Relaxed point defects in TaScW2C4 (Pnma)

Each is one defect in a periodic cell, named by the atoms that it adds and removes. Nearby atoms may have rearranged, and its site needn't be the most stable one. Unless it was free, the lattice is the bulk crystal's, which may come from another functional.

Cu in place of one Sc atom (C64CuSc15Ta16W32), relaxed in r2SCAN:
128
Lattice="0 6.1251 -5.3172 0 0 -10.6344 -21.373 0 -21.2688" pbc="T T T"
C -21.306 5.338 -35.982
Sc -20.055 5.36 -34.131
C -18.696 5.359 -32.346
Ta -20.046 3.831 -31.467
C -21.306 2.319 -30.665
C -21.337 5.36 -30.646
W -17.411 5.36 -30.595
C -18.675 0.766 -29.728
C -18.674 3.829 -29.729
C -16.023 3.83 -29.707
Sc -20.055 2.297 -28.814
Sc -20.059 5.356 -28.811
W -17.444 0.766 -27.938
W -17.442 3.83 -27.939
W -14.649 3.828 -27.936
C -13.387 5.359 -27.07
C -18.696 2.298 -27.029
C -16.034 2.297 -27.049
C -18.692 5.357 -27.035
C -16.032 5.36 -27.05
Ta -20.047 0.766 -26.151
Ta -20.046 3.825 -26.149
C -21.337 2.297 -25.329
W -17.411 2.297 -25.278
W -14.617 2.297 -25.279
W -17.413 5.357 -25.279
W -14.617 5.359 -25.279
C -10.647 5.36 -25.182
C -18.677 0.766 -24.418
C -16.023 0.766 -24.39
C -13.367 0.766 -24.373
C -18.674 3.827 -24.412
C -16.023 3.827 -24.39
C -13.367 3.828 -24.373
Sc -20.059 2.301 -23.494
Ta -12.038 2.297 -23.493
Ta -12.038 5.36 -23.493
C -10.73 3.828 -22.673
W -17.441 0.766 -22.623
W -14.648 0.766 -22.619
W -17.442 3.826 -22.622
W -14.649 3.828 -22.619
C -13.387 2.297 -21.752
C -13.387 5.36 -21.753
C -18.692 2.3 -21.717
C -16.032 2.297 -21.733
Sc -9.364 2.297 -21.7
C -16.034 5.359 -21.732
Sc -9.364 5.36 -21.701
Ta -20.025 0.766 -20.84
Sc -12.013 0.766 -20.837
Sc -12.013 3.828 -20.837
C -7.99 3.828 -20.785
W -17.413 2.299 -19.962
W -14.617 2.297 -19.962
W -14.617 5.36 -19.961
C -10.647 2.297 -19.865
C -10.647 5.359 -19.865
W -6.726 5.36 -19.921
C -16.026 0.766 -19.073
C -13.368 0.766 -19.056
C -13.367 3.828 -19.056
Ta -9.337 0.766 -19.045
Ta -9.338 3.828 -19.045
Ta -12.038 2.297 -18.176
C -8.011 2.298 -18.164
Ta -12.038 5.359 -18.176
C -8.01 5.36 -18.165
C -5.356 5.361 -18.148
C -10.73 0.766 -17.356
C -10.73 3.828 -17.356
W -14.65 0.766 -17.302
W -6.759 0.766 -17.26
W -6.762 3.829 -17.259
W -3.972 3.837 -17.258
C -13.387 2.297 -16.436
Sc -9.364 2.297 -16.383
Sc -9.364 5.359 -16.383
Ta -1.362 5.376 -16.343
Sc -12.013 0.766 -15.521
C -7.989 0.766 -15.468
C -5.346 0.766 -15.492
Sc -12.013 3.828 -15.52
C -7.99 3.828 -15.468
C -5.345 3.832 -15.49
C -2.686 3.833 -15.5
W -6.726 2.297 -14.604
W -3.932 2.3 -14.6
W -6.726 5.36 -14.602
W -3.928 5.368 -14.591
C -10.647 2.297 -14.548
Ta -9.338 0.766 -13.728
Ta -9.338 3.828 -13.728
Sc -1.334 3.865 -13.721
C -8.01 2.297 -12.848
C -5.356 2.296 -12.831
C -2.705 2.299 -12.8
C -8.011 5.359 -12.847
C -5.358 5.359 -12.834
C -2.719 5.379 -12.811
C -10.73 0.766 -12.039
W -6.761 0.766 -11.942
W -3.971 0.766 -11.948
W -6.762 3.827 -11.941
W -3.972 3.819 -11.941
C -0.048 3.841 -11.897
Ta -1.37 5.377 -11.11
Ta -1.362 2.281 -11.026
C -7.99 0.766 -10.152
C -5.342 0.766 -10.171
C -5.345 3.824 -10.172
C -2.686 3.823 -10.183
C -2.672 0.766 -10.142
W -6.726 2.296 -9.285
W -3.928 2.289 -9.274
W -3.932 5.357 -9.282
Cu -0.905 0.766 -8.426
Sc -1.334 3.792 -8.404
C -5.358 2.297 -7.516
C -2.719 2.277 -7.493
C -2.705 5.358 -7.483
W -3.961 0.766 -6.633
C -0.031 0.766 -6.568
C -0.048 3.816 -6.58
Ta -1.37 2.28 -5.793
C -2.687 0.766 -4.881
Sc -1.332 0.766 -3.086
C -0.049 0.766 -1.24

Cu in place of one Ta atom (C64CuSc16Ta15W32), relaxed in r2SCAN:
128
Lattice="0 6.1251 -5.3172 0 0 -10.6344 -21.373 0 -21.2688" pbc="T T T"
Sc -20.034 5.38 -34.169
C -18.681 5.355 -32.348
Ta -20.019 3.771 -31.463
Cu -20.249 0.766 -31.439
C -21.326 5.361 -30.648
W -17.409 5.358 -30.591
C -18.623 0.766 -29.759
C -18.668 3.821 -29.729
C -16.01 3.83 -29.707
Sc -20.034 2.276 -28.852
Sc -20.043 5.384 -28.762
W -17.44 0.766 -27.928
W -17.431 3.821 -27.945
W -14.641 3.827 -27.937
C -16.021 2.295 -27.052
C -16.023 5.361 -27.052
C -13.38 5.358 -27.071
C -18.681 2.301 -27.031
C -18.669 5.38 -27.004
Ta -20.019 0.766 -26.144
Ta -20.019 3.885 -26.146
C -21.326 2.295 -25.331
W -17.409 2.299 -25.273
W -14.613 2.296 -25.277
W -17.404 5.365 -25.284
W -14.609 5.36 -25.28
C -10.643 5.36 -25.183
C -18.671 0.766 -24.394
C -16.016 0.766 -24.389
C -13.362 0.766 -24.373
C -18.668 3.835 -24.412
C -16.01 3.826 -24.39
C -13.361 3.828 -24.372
Ta -12.035 2.297 -23.493
Ta -12.034 5.36 -23.494
Sc -20.043 2.273 -23.445
C -10.726 3.828 -22.673
W -17.436 0.766 -22.61
W -14.643 0.766 -22.618
W -17.431 3.836 -22.628
W -14.641 3.829 -22.62
C -13.38 2.298 -21.754
C -13.381 5.36 -21.752
C -18.669 2.276 -21.687
C -16.023 2.295 -21.735
Sc -9.362 2.297 -21.701
C -16.021 5.361 -21.734
Sc -9.361 5.359 -21.701
Sc -12.009 0.766 -20.838
Sc -12.009 3.829 -20.838
C -7.989 3.828 -20.787
W -17.404 2.291 -19.967
W -14.609 2.296 -19.963
W -14.613 5.36 -19.96
C -10.643 2.297 -19.865
C -10.643 5.359 -19.866
W -6.727 5.359 -19.921
C -16.006 0.766 -19.077
C -13.36 0.766 -19.054
C -13.361 3.828 -19.055
Ta -9.336 0.766 -19.045
Ta -9.337 3.828 -19.046
Ta -12.034 2.297 -18.176
C -8.008 2.297 -18.166
Ta -12.035 5.359 -18.175
C -8.009 5.359 -18.166
C -5.355 5.359 -18.149
C -10.725 0.766 -17.356
C -10.726 3.828 -17.356
W -14.643 0.766 -17.301
W -6.759 0.766 -17.26
W -6.759 3.829 -17.26
W -3.965 3.827 -17.261
C -13.381 2.296 -16.434
Sc -9.361 2.297 -16.384
Sc -9.362 5.36 -16.384
Ta -1.361 5.356 -16.386
Sc -12.009 0.766 -15.52
C -7.988 0.766 -15.47
C -5.346 0.766 -15.492
Sc -12.009 3.828 -15.52
C -7.989 3.828 -15.47
C -5.345 3.83 -15.49
C -2.685 3.819 -15.505
C 0 5.333 -14.699
W -6.727 2.297 -14.604
W -3.935 2.296 -14.603
W -6.727 5.36 -14.603
W -3.934 5.359 -14.6
C -10.643 2.297 -14.549
Ta -9.337 0.766 -13.729
Ta -9.337 3.828 -13.728
Sc -1.319 3.823 -13.722
C -8.009 2.297 -12.849
C -5.355 2.298 -12.831
C -2.709 2.299 -12.821
C -8.008 5.359 -12.849
C -5.352 5.36 -12.832
C -2.702 5.358 -12.807
C -10.726 0.766 -12.039
W -6.761 0.766 -11.943
W -3.97 0.766 -11.946
W -6.759 3.828 -11.943
W -3.965 3.83 -11.944
C -0.037 3.826 -11.888
Ta -1.361 2.301 -11.069
Ta -1.33 5.359 -11.069
C -7.989 0.766 -10.152
C -5.344 0.766 -10.173
C -2.69 0.766 -10.192
C -5.345 3.827 -10.173
C -2.685 3.838 -10.188
C 0 2.323 -9.381
W -6.727 2.297 -9.286
W -3.934 2.298 -9.283
W -3.935 5.36 -9.286
Sc -1.325 0.766 -8.414
Sc -1.319 3.834 -8.405
C -5.352 2.296 -7.515
C -2.702 2.298 -7.49
C -2.709 5.358 -7.504
W -3.963 0.766 -6.628
C -0.032 0.766 -6.583
C -0.037 3.831 -6.571
Ta -1.33 2.297 -5.752
C -2.678 0.766 -4.87
Sc -1.317 0.766 -3.095
C -0.102 0.766 -1.248

Cu in place of one W atom (C64CuSc16Ta16W31), relaxed in r2SCAN:
128
Lattice="0 6.1251 -5.3172 0 0 -10.6344 -21.373 0 -21.2688" pbc="T T T"
C -21.328 5.364 -35.967
Sc -20.014 5.368 -34.129
C -18.666 5.325 -32.323
Ta -20.054 3.819 -31.465
C -21.325 5.357 -30.65
C -21.328 2.293 -30.65
W -17.41 5.334 -30.583
C -18.649 0.766 -29.801
C -18.663 3.819 -29.723
C -16.033 3.807 -29.692
Sc -20.014 2.288 -28.812
Sc -20.046 5.356 -28.819
Cu -17.659 0.766 -27.973
W -17.447 3.836 -27.912
W -14.647 3.841 -27.923
C -16.022 5.377 -27.054
C -13.376 5.362 -27.071
C -18.666 2.332 -27.006
C -15.957 2.396 -26.983
C -18.693 5.356 -27.034
Ta -19.983 0.766 -26.151
Ta -20.054 3.837 -26.148
C -21.325 2.299 -25.333
W -17.41 2.322 -25.266
W -14.614 2.317 -25.268
W -17.406 5.369 -25.297
W -14.612 5.373 -25.292
C -10.651 5.359 -25.178
C -18.663 0.766 -24.421
C -16.04 0.766 -24.39
C -13.362 0.766 -24.376
C -18.663 3.838 -24.406
C -16.033 3.85 -24.375
C -13.361 3.831 -24.367
Sc -20.046 2.3 -23.502
Ta -12.039 2.297 -23.491
Ta -12.059 5.359 -23.489
C -10.731 3.832 -22.671
W -17.44 0.766 -22.619
W -14.639 0.766 -22.628
W -17.447 3.82 -22.595
W -14.647 3.816 -22.606
C -13.376 2.294 -21.753
C -18.693 2.301 -21.717
C -16.022 2.279 -21.737
Sc -9.363 2.298 -21.698
C -15.957 5.26 -21.666
C -13.415 5.364 -21.75
Sc -9.367 5.361 -21.7
Ta -20.038 0.766 -20.861
Sc -12.011 0.766 -20.833
Sc -12.012 3.829 -20.836
C -7.988 3.829 -20.784
W -17.406 2.288 -19.98
W -14.612 2.283 -19.975
W -14.614 5.339 -19.95
C -10.651 2.297 -19.861
C -10.647 5.36 -19.865
W -6.724 5.359 -19.918
C -15.942 0.766 -19.179
C -13.361 3.826 -19.05
C -13.39 0.766 -19.042
Ta -9.345 0.766 -19.04
Ta -9.341 3.828 -19.042
Ta -12.059 2.297 -18.172
C -8.009 2.296 -18.164
Ta -12.039 5.36 -18.174
C -8.008 5.359 -18.164
C -5.345 5.359 -18.148
C -10.739 0.766 -17.353
C -10.731 3.824 -17.354
W -14.775 0.766 -17.299
W -6.758 0.766 -17.258
W -6.758 3.828 -17.258
W -3.959 3.827 -17.261
C -13.415 2.292 -16.433
Sc -9.367 2.296 -16.382
Sc -9.363 5.359 -16.381
Ta -1.363 5.358 -16.392
Sc -12.029 0.766 -15.521
C -7.987 0.766 -15.467
C -5.336 0.766 -15.49
Sc -12.012 3.827 -15.518
C -7.988 3.828 -15.467
C -5.337 3.828 -15.489
C -2.678 3.827 -15.508
W -6.724 2.297 -14.601
W -3.924 2.296 -14.602
W -6.725 5.36 -14.601
W -3.927 5.359 -14.6
C -10.647 2.296 -14.548
Ta -9.339 0.766 -13.726
Ta -9.341 3.828 -13.725
Sc -1.324 3.829 -13.726
C -8.008 2.298 -12.847
C -5.345 2.298 -12.831
C -2.697 2.297 -12.813
C -8.009 5.36 -12.847
C -5.345 5.36 -12.831
C -2.695 5.361 -12.812
C -10.728 0.766 -12.036
W -6.758 0.766 -11.941
W -3.961 0.766 -11.943
W -6.758 3.829 -11.941
W -3.959 3.829 -11.944
C -0.034 3.831 -11.892
Ta -1.363 2.298 -11.075
Ta -1.34 5.362 -11.074
C -5.337 0.766 -10.172
C -2.678 0.766 -10.19
C -5.337 3.828 -10.172
C -2.678 3.83 -10.191
C -7.988 0.766 -10.149
W -6.725 2.296 -9.284
W -3.927 2.297 -9.283
W -3.924 5.36 -9.285
Sc -1.32 0.766 -8.407
Sc -1.324 3.827 -8.409
C -5.345 2.297 -7.513
C -2.695 2.296 -7.495
C -2.697 5.36 -7.496
W -3.957 0.766 -6.627
C -0.022 0.766 -6.575
C -0.034 3.825 -6.575
Ta -1.34 2.294 -5.757
C -2.674 0.766 -4.875
Sc -1.319 0.766 -3.099
C -0.041 0.766 -1.264

Cu in place of one C atom (C63CuSc16Ta16W32), relaxed in r2SCAN:
128
Lattice="0 6.1251 -5.3172 0 0 -10.6344 -21.373 0 -21.2688" pbc="T T T"
C -21.339 5.363 -35.964
Sc -20.047 5.368 -34.137
C -18.721 5.352 -32.33
Ta -20.039 3.834 -31.473
C -21.339 2.296 -30.647
C -21.349 5.362 -30.649
W -17.417 5.37 -30.575
C -18.606 0.767 -29.731
C -18.7 3.854 -29.726
C -16.021 3.856 -29.728
Sc -20.046 2.29 -28.82
Sc -20.065 5.363 -28.811
W -17.448 3.822 -27.949
W -14.643 3.82 -27.945
W -17.511 0.766 -27.82
C -18.712 5.349 -27.06
C -16.032 5.32 -27.064
C -13.366 5.345 -27.089
C -18.72 2.307 -27.013
C -16.035 2.28 -27.009
Ta -20.039 3.825 -26.156
Ta -20.044 0.767 -26.148
C -21.35 2.297 -25.332
W -17.417 2.289 -25.258
W -14.608 2.289 -25.258
W -14.544 5.248 -25.329
W -17.471 5.256 -25.339
C -10.635 5.365 -25.181
C -18.685 0.767 -24.395
C -16.025 0.767 -24.373
C -13.354 0.767 -24.353
C -18.7 3.805 -24.409
C -16.02 3.803 -24.411
C -13.332 3.807 -24.367
Sc -20.065 2.296 -23.494
Ta -12.019 2.302 -23.486
Ta -12.034 5.376 -23.498
C -10.713 3.833 -22.673
W -17.447 0.767 -22.621
W -14.646 0.767 -22.621
W -17.448 3.837 -22.632
W -14.643 3.839 -22.628
C -13.366 2.313 -21.772
C -18.712 2.309 -21.743
C -16.032 2.339 -21.748
Sc -9.356 2.298 -21.699
C -16.034 5.378 -21.691
C -13.354 5.356 -21.728
Sc -9.355 5.361 -21.701
Ta -20.012 0.767 -20.824
Sc -12.013 0.767 -20.827
Sc -11.988 3.834 -20.838
C -7.98 3.829 -20.785
W -17.471 2.403 -20.023
W -14.544 2.411 -20.012
C -10.635 2.293 -19.863
W -14.608 5.37 -19.941
C -10.626 5.361 -19.865
W -6.72 5.36 -19.92
Cu -16.019 0.767 -19.081
C -13.436 0.767 -19.054
Ta -9.328 0.767 -19.044
Ta -9.333 3.828 -19.043
C -13.332 3.851 -19.049
Ta -12.034 2.283 -18.181
C -8.001 2.298 -18.166
Ta -12.019 5.356 -18.169
C -8.001 5.359 -18.165
C -5.346 5.361 -18.15
C -10.715 0.767 -17.354
C -10.713 3.825 -17.356
W -6.753 0.767 -17.26
W -6.752 3.829 -17.26
W -3.963 3.829 -17.262
W -14.58 0.766 -17.18
C -13.354 2.302 -16.411
Sc -9.355 2.297 -16.384
Sc -9.356 5.36 -16.382
Ta -1.348 5.362 -16.385
Sc -11.99 0.767 -15.509
C -7.979 0.767 -15.467
C -5.337 0.767 -15.491
Sc -11.987 3.824 -15.521
C -7.98 3.829 -15.468
C -5.336 3.829 -15.491
C -2.682 3.829 -15.508
W -6.72 2.298 -14.603
W -3.93 2.298 -14.602
W -6.72 5.36 -14.604
W -3.929 5.361 -14.602
C -10.626 2.298 -14.548
Ta -9.333 0.767 -13.723
Ta -9.333 3.83 -13.725
Sc -1.327 3.831 -13.725
C -8.001 2.299 -12.847
C -5.346 2.298 -12.833
C -2.702 2.299 -12.809
C -8.001 5.361 -12.848
C -5.346 5.361 -12.833
C -2.702 5.362 -12.811
C -10.714 0.767 -12.03
W -6.753 0.767 -11.943
W -3.963 0.767 -11.945
W -6.752 3.83 -11.943
W -3.963 3.83 -11.945
C -0.05 3.832 -11.893
Ta -1.348 2.297 -11.068
Ta -1.354 5.36 -11.07
C -7.981 0.767 -10.151
C -5.336 0.767 -10.175
C -2.68 0.767 -10.191
C -5.336 3.83 -10.174
C -2.682 3.829 -10.191
W -6.72 2.298 -9.286
W -3.929 2.298 -9.285
W -3.93 5.36 -9.284
Sc -1.325 0.767 -8.408
Sc -1.327 3.827 -8.408
C -5.346 2.298 -7.516
C -2.702 2.297 -7.494
C -2.702 5.36 -7.492
W -3.962 0.767 -6.628
C -0.048 0.767 -6.571
C -0.05 3.827 -6.575
Ta -1.354 2.298 -5.752
C -2.684 0.767 -4.873
Sc -1.33 0.767 -3.088
C -0.05 0.767 -1.251
